Relaxed surfaces of LuRhO3 (R3c)

Miller indices refer to the conventional cell with roughly a = 5.4 Å, c = 14.0 Å. A slab's termination, or an adsorbate's site, needn't be the most stable one. Unless it was free, the lattice is the bulk crystal's, which may come from another functional.

A (11-20) slab with H2O added as an adsorbate (2 H, 12 Lu, 37 O and 12 Rh atoms), relaxed in r2SCAN with the first 20 atoms held:
63
Lattice="-5.2209 7.7846 0 -5.9979 -7.7846 0 0 0 22.8782" pbc="T T F"
O -4.964 -3.559 6.745
O -6.329 0.219 6.675
O -0.719 0.221 6.674
O -4.58 4.226 6.745
O -8.552 1.993 6.864
O -2.946 1.994 6.862
Lu -5.591 -5.704 7.375
Lu -5.205 2.08 7.375
Lu -5.2 -1.517 7.499
Lu -4.816 6.267 7.499
Rh -3.181 -3.95 7.613
Rh -8.137 0.248 7.567
Rh -2.527 0.25 7.566
Rh -2.796 3.834 7.612
O -8.705 -1.922 8.038
O -3.091 -1.921 8.037
O -7.052 -4.691 8.636
O -10.054 0.387 8.555
O -4.444 0.388 8.556
O -6.663 3.093 8.639
O -4.264 -4.679 9.083
O -3.87 3.11 9.086
O -5.913 -2.034 9.441
O -7.433 0.19 9.388
O -1.839 0.211 9.394
O -5.517 5.76 9.45
Rh -5.813 -3.996 10.135
Lu -8.182 -1.772 10.133
Lu -2.522 -1.777 10.109
Rh -5.42 3.793 10.136
Rh -5.611 -0.109 10.228
Lu -7.945 2.101 10.245
Rh -5.232 7.696 10.233
Lu -2.336 2.116 10.264
O -6.106 -5.919 10.934
O -5.707 1.861 10.919
O -7.624 -3.683 10.978
O -7.243 4.096 10.974
O -4.064 -0.785 11.287
O -9.648 -0.716 11.312
O -6.839 -0.816 11.73
O -4.619 -3.537 11.797
O -1.266 -0.765 11.762
O -4.212 4.307 11.79
O -8.475 1.965 12.314
O -2.898 1.973 12.342
Rh -8.3 -3.652 12.813
Rh -8.504 -0.052 12.825
Rh -3.005 -0.054 12.776
Lu -5.001 2.435 12.843
Rh -7.928 4.134 12.803
Lu -5.354 -5.454 12.874
Lu -5.384 -1.885 12.952
Lu -4.955 6.024 12.972
O -8.716 -1.913 13.529
O -3.162 -1.904 13.509
O -4.829 0.362 13.647
O -6.488 -3.708 13.7
O -10.322 0.334 13.691
O -6.111 4.161 13.672
H -6.27 0.356 14.265
O -7.265 0.451 14.461
H -7.49 -0.087 15.228

A (11-20) slab with H2O added as an adsorbate (2 H, 12 Lu, 37 O and 12 Rh atoms), relaxed in r2SCAN with the first 20 atoms held:
63
Lattice="-5.2209 7.7846 0 -5.9979 -7.7846 0 0 0 22.8782" pbc="T T F"
O -4.964 -3.559 6.745
O -6.329 0.219 6.675
O -0.719 0.221 6.674
O -4.58 4.226 6.745
O -8.552 1.993 6.864
O -2.946 1.994 6.862
Lu -5.591 -5.704 7.375
Lu -5.205 2.08 7.375
Lu -5.2 -1.517 7.499
Lu -4.816 6.267 7.499
Rh -3.181 -3.95 7.613
Rh -8.137 0.248 7.567
Rh -2.527 0.25 7.566
Rh -2.796 3.834 7.612
O -8.705 -1.922 8.038
O -3.091 -1.921 8.037
O -7.052 -4.691 8.636
O -10.054 0.387 8.555
O -4.444 0.388 8.556
O -6.663 3.093 8.639
O -4.267 -4.679 9.084
O -3.865 3.107 9.097
O -5.916 -2.042 9.441
O -7.45 0.21 9.396
O -1.817 0.205 9.388
O -5.51 5.747 9.442
Rh -5.815 -4.01 10.148
Lu -8.14 -1.788 10.107
Lu -2.518 -1.787 10.102
Rh -5.428 3.787 10.143
Rh -5.625 -0.111 10.225
Rh -5.219 7.676 10.235
Lu -7.942 2.133 10.26
Lu -2.333 2.103 10.263
O -6.099 -5.933 10.948
O -5.72 1.852 10.924
O -7.642 -3.693 10.99
O -7.256 4.127 10.996
O -9.686 -0.816 11.301
O -4.073 -0.815 11.267
O -6.864 -0.812 11.736
O -1.236 -0.815 11.735
O -4.638 -3.562 11.834
O -4.28 4.245 11.861
O -8.505 1.933 12.329
O -2.891 1.947 12.339
Rh -2.977 -0.097 12.732
Rh -8.341 -3.667 12.814
Rh -8.602 -0.095 12.774
Rh -7.981 4.017 12.841
Lu -5.392 -5.438 12.915
Lu -5 2.316 12.869
Lu -5.391 -1.84 12.971
Lu -5.026 5.943 13.007
O -8.77 -1.927 13.521
O -3.143 -1.921 13.518
O -10.394 0.286 13.641
O -4.758 0.285 13.624
O -6.526 -3.688 13.703
O -6.161 3.988 13.804
O -3.221 -4.114 14.901
H -7.433 3.669 14.943
H -3.434 -3.198 15.153

A (11-20) slab with H2O added as an adsorbate (2 H, 12 Lu, 37 O and 12 Rh atoms), relaxed in r2SCAN with the first 20 atoms held:
63
Lattice="-5.2209 7.7846 0 -5.9979 -7.7846 0 0 0 22.8782" pbc="T T F"
O -4.964 -3.559 6.745
O -6.329 0.219 6.675
O -0.719 0.221 6.674
O -4.58 4.226 6.745
O -8.552 1.993 6.864
O -2.946 1.994 6.862
Lu -5.591 -5.704 7.375
Lu -5.205 2.08 7.375
Lu -5.2 -1.517 7.499
Lu -4.816 6.267 7.499
Rh -3.181 -3.95 7.613
Rh -8.137 0.248 7.567
Rh -2.527 0.25 7.566
Rh -2.796 3.834 7.612
O -8.705 -1.922 8.038
O -3.091 -1.921 8.037
O -7.052 -4.691 8.636
O -10.054 0.387 8.555
O -4.444 0.388 8.556
O -6.663 3.093 8.639
O -4.248 -4.687 9.089
O -3.884 3.12 9.079
O -5.891 -2.035 9.445
O -7.416 0.19 9.384
O -1.853 0.202 9.392
O -5.546 5.772 9.446
Rh -5.802 -4.002 10.135
Lu -8.203 -1.758 10.138
Lu -2.582 -1.749 10.138
Rh -5.433 3.814 10.117
Rh -5.595 -0.105 10.235
Lu -2.324 2.125 10.219
Rh -5.244 7.709 10.229
Lu -7.935 2.094 10.281
O -6.073 -5.92 10.942
O -5.709 1.869 10.915
O -7.613 -3.672 10.958
O -7.26 4.118 10.972
O -9.617 -0.617 11.301
O -4.095 -0.744 11.373
O -6.792 -0.861 11.701
O -4.178 4.379 11.725
O -4.64 -3.576 11.823
O -1.308 -0.746 11.773
O -2.877 1.992 12.273
O -8.346 1.959 12.388
Rh -8.294 -3.729 12.792
Rh -2.982 0.018 12.828
Lu -5.025 2.633 12.786
Rh -7.946 4.215 12.809
Lu -5.264 -5.537 12.887
Rh -8.358 -0.132 12.858
Lu -4.912 6.11 12.948
Lu -5.53 -2.015 13.035
O -8.705 -1.98 13.461
O -3.311 -1.859 13.528
O -6.105 4.312 13.646
O -6.51 -3.874 13.706
O -10.202 0.293 13.752
O -4.458 0.867 13.962
O -6.801 -0.285 14.268
H -5.257 0.389 14.285
H -7.225 -0.51 15.103

A (11-20) slab with NH3 added as an adsorbate (3 H, 12 Lu, 1 N, 36 O and 12 Rh atoms), relaxed in r2SCAN with the first 20 atoms held:
64
Lattice="-5.2209 7.7846 0 -5.9979 -7.7846 0 0 0 22.8782" pbc="T T F"
O -4.964 -3.559 6.745
O -6.329 0.219 6.675
O -0.719 0.221 6.674
O -4.58 4.226 6.745
O -8.552 1.993 6.864
O -2.946 1.994 6.862
Lu -5.591 -5.704 7.375
Lu -5.205 2.08 7.375
Lu -5.2 -1.517 7.499
Lu -4.816 6.267 7.499
Rh -3.181 -3.95 7.613
Rh -8.137 0.248 7.567
Rh -2.527 0.25 7.566
Rh -2.796 3.834 7.612
O -8.705 -1.922 8.038
O -3.091 -1.921 8.037
O -7.052 -4.691 8.636
O -10.054 0.387 8.555
O -4.444 0.388 8.556
O -6.663 3.093 8.639
O -4.259 -4.679 9.087
O -3.871 3.104 9.089
O -5.921 -2.042 9.44
O -7.455 0.217 9.401
O -1.818 0.192 9.386
O -5.506 5.74 9.442
Rh -5.817 -4.011 10.139
Lu -8.144 -1.788 10.112
Lu -2.511 -1.805 10.108
Rh -5.424 3.786 10.143
Rh -5.627 -0.114 10.224
Rh -5.22 7.669 10.228
Lu -7.929 2.149 10.276
Lu -2.345 2.095 10.25
O -6.113 -5.942 10.91
O -5.71 1.85 10.927
O -7.635 -3.702 10.986
O -7.241 4.13 11.036
O -9.683 -0.807 11.305
O -4.072 -0.824 11.261
O -6.863 -0.819 11.738
O -1.227 -0.82 11.737
O -4.641 -3.573 11.833
O -4.242 4.252 11.838
O -8.521 1.922 12.337
O -2.867 1.943 12.334
Rh -2.973 -0.112 12.729
Rh -8.323 -3.673 12.816
Rh -8.596 -0.1 12.783
Lu -5.435 -5.447 12.857
Lu -4.979 2.332 12.862
Rh -7.999 3.988 12.902
Lu -5.375 -1.845 12.967
Lu -5.016 5.924 12.999
O -8.755 -1.935 13.531
O -3.152 -1.924 13.537
O -4.755 0.292 13.617
O -6.507 -3.702 13.728
O -10.372 0.31 13.671
O -6.122 4.019 13.762
N -3.301 -4.173 14.907
H -8.778 2.672 15.197
H -7.559 3.797 15.208
H -3.92 -3.5 15.345

A (11-20) slab with NH3 added as an adsorbate (3 H, 12 Lu, 1 N, 36 O and 12 Rh atoms), relaxed in r2SCAN with the first 20 atoms held:
64
Lattice="-5.2209 7.7846 0 -5.9979 -7.7846 0 0 0 22.8782" pbc="T T F"
O -4.964 -3.559 6.745
O -6.329 0.219 6.675
O -0.719 0.221 6.674
O -4.58 4.226 6.745
O -8.552 1.993 6.864
O -2.946 1.994 6.862
Lu -5.591 -5.704 7.375
Lu -5.205 2.08 7.375
Lu -5.2 -1.517 7.499
Lu -4.816 6.267 7.499
Rh -3.181 -3.95 7.613
Rh -8.137 0.248 7.567
Rh -2.527 0.25 7.566
Rh -2.796 3.834 7.612
O -8.705 -1.922 8.038
O -3.091 -1.921 8.037
O -7.052 -4.691 8.636
O -10.054 0.387 8.555
O -4.444 0.388 8.556
O -6.663 3.093 8.639
O -4.259 -4.669 9.093
O -3.881 3.113 9.084
O -7.438 0.192 9.392
O -1.822 0.188 9.386
O -5.526 5.747 9.44
O -5.901 -2.038 9.451
Lu -8.135 -1.791 10.116
Lu -2.54 -1.786 10.115
Rh -5.432 3.79 10.137
Rh -5.81 -3.996 10.155
Rh -5.615 -0.108 10.237
Lu -2.338 2.101 10.231
Rh -5.225 7.673 10.226
Lu -7.95 2.098 10.259
O -6.109 -5.937 10.917
O -5.726 1.858 10.917
O -7.642 -3.701 10.978
O -7.258 4.089 10.982
O -9.672 -0.791 11.286
O -4.063 -0.777 11.29
O -1.245 -0.803 11.732
O -6.849 -0.803 11.751
O -4.255 4.291 11.794
O -4.673 -3.52 11.868
O -8.502 1.96 12.336
O -2.899 1.973 12.3
Rh -8.349 -3.693 12.801
Rh -8.591 -0.069 12.762
Rh -2.979 -0.045 12.753
Lu -5.015 2.398 12.847
Rh -7.962 4.149 12.805
Lu -5.408 -5.452 12.864
Lu -5.01 5.963 12.991
Lu -5.413 -1.787 13.084
O -8.755 -1.927 13.522
O -3.14 -1.889 13.514
O -4.737 0.391 13.627
O -6.583 -3.816 13.718
O -10.37 0.307 13.652
O -6.139 4.118 13.697
H -7.337 -1.601 15.08
N -6.343 -1.509 15.294
H -6.162 -0.628 15.761
H -6.119 -2.273 15.921

A (11-20) slab with NH3 added as an adsorbate (3 H, 12 Lu, 1 N, 36 O and 12 Rh atoms), relaxed in r2SCAN with the first 20 atoms held:
64
Lattice="-5.2209 7.7846 0 -5.9979 -7.7846 0 0 0 22.8782" pbc="T T F"
O -4.964 -3.559 6.745
O -6.329 0.219 6.675
O -0.719 0.221 6.674
O -4.58 4.226 6.745
O -8.552 1.993 6.864
O -2.946 1.994 6.862
Lu -5.591 -5.704 7.375
Lu -5.205 2.08 7.375
Lu -5.2 -1.517 7.499
Lu -4.816 6.267 7.499
Rh -3.181 -3.95 7.613
Rh -8.137 0.248 7.567
Rh -2.527 0.25 7.566
Rh -2.796 3.834 7.612
O -8.705 -1.922 8.038
O -3.091 -1.921 8.037
O -7.052 -4.691 8.636
O -10.054 0.387 8.555
O -4.444 0.388 8.556
O -6.663 3.093 8.639
O -4.271 -4.663 9.079
O -3.854 3.096 9.091
O -5.949 -2.014 9.436
O -7.479 0.205 9.396
O -1.799 0.197 9.384
O -5.494 5.755 9.452
Rh -5.822 -3.968 10.112
Lu -8.198 -1.755 10.134
Lu -2.592 -1.742 10.148
Rh -5.408 3.785 10.135
Rh -5.641 -0.083 10.214
Lu -7.927 2.132 10.221
Rh -5.201 7.685 10.242
Lu -2.328 2.09 10.292
O -6.092 -5.91 10.915
O -5.675 1.862 10.937
O -7.645 -3.67 10.972
O -7.215 4.122 10.958
O -4.023 -0.614 11.275
O -9.7 -0.744 11.38
O -4.553 -3.401 11.715
O -1.179 -0.842 11.727
O -6.91 -0.752 11.763
O -4.237 4.22 11.818
O -8.464 1.998 12.28
O -2.736 1.973 12.41
Lu -5.381 -5.146 12.772
Rh -8.32 -3.577 12.814
Rh -8.56 0.016 12.818
Rh -7.892 4.075 12.793
Lu -5.286 -1.664 12.934
Rh -2.757 -0.107 12.905
Lu -4.884 2.258 12.884
Lu -5.107 5.783 13.012
O -3.095 -1.971 13.48
O -8.887 -1.854 13.524
O -6.476 -3.487 13.645
O -6.106 3.941 13.705
O -4.614 0.308 13.76
O -10.071 0.836 13.931
H -10.781 0.282 14.315
N -1.397 -0.187 14.444
H -1.367 0.723 14.906
H -1.877 -0.778 15.123

A (11-20) slab with NH3 added as an adsorbate (3 H, 12 Lu, 1 N, 36 O and 12 Rh atoms), relaxed in r2SCAN with the first 20 atoms held:
64
Lattice="-5.2209 7.7846 0 -5.9979 -7.7846 0 0 0 22.8782" pbc="T T F"
O -4.964 -3.559 6.745
O -6.329 0.219 6.675
O -0.719 0.221 6.674
O -4.58 4.226 6.745
O -8.552 1.993 6.864
O -2.946 1.994 6.862
Lu -5.591 -5.704 7.375
Lu -5.205 2.08 7.375
Lu -5.2 -1.517 7.499
Lu -4.816 6.267 7.499
Rh -3.181 -3.95 7.613
Rh -8.137 0.248 7.567
Rh -2.527 0.25 7.566
Rh -2.796 3.834 7.612
O -8.705 -1.922 8.038
O -3.091 -1.921 8.037
O -7.052 -4.691 8.636
O -10.054 0.387 8.555
O -4.444 0.388 8.556
O -6.663 3.093 8.639
O -4.259 -4.675 9.085
O -3.871 3.108 9.087
O -5.909 -2.032 9.445
O -7.452 0.206 9.393
O -1.821 0.198 9.389
O -5.521 5.755 9.445
Rh -5.81 -3.994 10.134
Lu -8.135 -1.783 10.109
Lu -2.573 -1.76 10.14
Rh -5.421 3.794 10.135
Rh -5.621 -0.101 10.223
Rh -5.222 7.68 10.23
Lu -7.937 2.115 10.252
Lu -2.341 2.099 10.26
O -6.097 -5.925 10.92
O -5.712 1.863 10.921
O -7.629 -3.695 10.979
O -7.235 4.108 10.979
O -9.667 -0.778 11.289
O -4.045 -0.72 11.304
O -6.864 -0.777 11.747
O -1.235 -0.8 11.745
O -4.604 -3.484 11.79
O -4.232 4.262 11.801
O -8.48 1.974 12.333
O -2.878 1.977 12.344
Lu -5.36 -5.369 12.834
Rh -8.319 -3.649 12.808
Rh -8.597 -0.05 12.773
Rh -7.913 4.143 12.812
Rh -2.915 -0.039 12.869
Lu -4.997 2.353 12.859
Lu -5.35 -1.771 12.963
Lu -4.984 5.936 12.954
O -8.746 -1.899 13.51
O -3.136 -1.916 13.544
O -10.398 0.361 13.649
O -6.499 -3.667 13.688
O -4.736 0.356 13.705
O -6.103 4.106 13.703
H -0.846 0.392 14.484
N -1.873 0.438 14.594
H -2.112 1.379 14.895
H -2.174 -0.211 15.316

A (11-20) slab (12 Lu, 36 O and 12 Rh atoms), relaxed in r2SCAN with the first 20 atoms held:
60
Lattice="-5.2209 7.7846 0 -5.9979 -7.7846 0 0 0 22.8782" pbc="T T F"
O -4.964 -3.559 6.745
O -6.329 0.219 6.675
O -0.719 0.221 6.674
O -4.58 4.226 6.745
O -8.552 1.993 6.864
O -2.946 1.994 6.862
Lu -5.591 -5.704 7.375
Lu -5.205 2.08 7.375
Lu -5.2 -1.517 7.499
Lu -4.816 6.267 7.499
Rh -3.181 -3.95 7.613
Rh -8.137 0.248 7.567
Rh -2.527 0.25 7.566
Rh -2.796 3.834 7.612
O -8.705 -1.922 8.038
O -3.091 -1.921 8.037
O -7.052 -4.691 8.636
O -10.054 0.387 8.555
O -4.444 0.388 8.556
O -6.663 3.093 8.639
O -4.259 -4.674 9.089
O -3.872 3.11 9.089
O -5.91 -2.033 9.443
O -7.44 0.198 9.391
O -1.83 0.199 9.39
O -5.522 5.751 9.444
Rh -5.812 -3.996 10.142
Lu -8.141 -1.787 10.112
Lu -2.532 -1.786 10.113
Rh -5.423 3.789 10.143
Rh -5.617 -0.103 10.229
Rh -5.229 7.682 10.229
Lu -7.947 2.105 10.26
Lu -2.338 2.106 10.258
O -6.104 -5.926 10.927
O -5.716 1.859 10.929
O -7.634 -3.694 10.982
O -7.246 4.091 10.983
O -9.674 -0.782 11.283
O -4.065 -0.781 11.282
O -6.857 -0.798 11.735
O -1.248 -0.798 11.735
O -4.639 -3.506 11.816
O -4.25 4.28 11.817
O -8.509 1.97 12.335
O -2.899 1.97 12.333
Rh -8.33 -3.644 12.806
Rh -8.598 -0.058 12.759
Rh -2.989 -0.059 12.759
Rh -7.942 4.14 12.806
Lu -5.397 -5.411 12.873
Lu -5.007 2.374 12.873
Lu -5.398 -1.813 12.996
Lu -5.009 5.972 12.997
O -8.748 -1.899 13.509
O -3.138 -1.899 13.509
O -10.381 0.333 13.627
O -4.772 0.333 13.627
O -6.522 -3.673 13.698
O -6.134 4.111 13.697
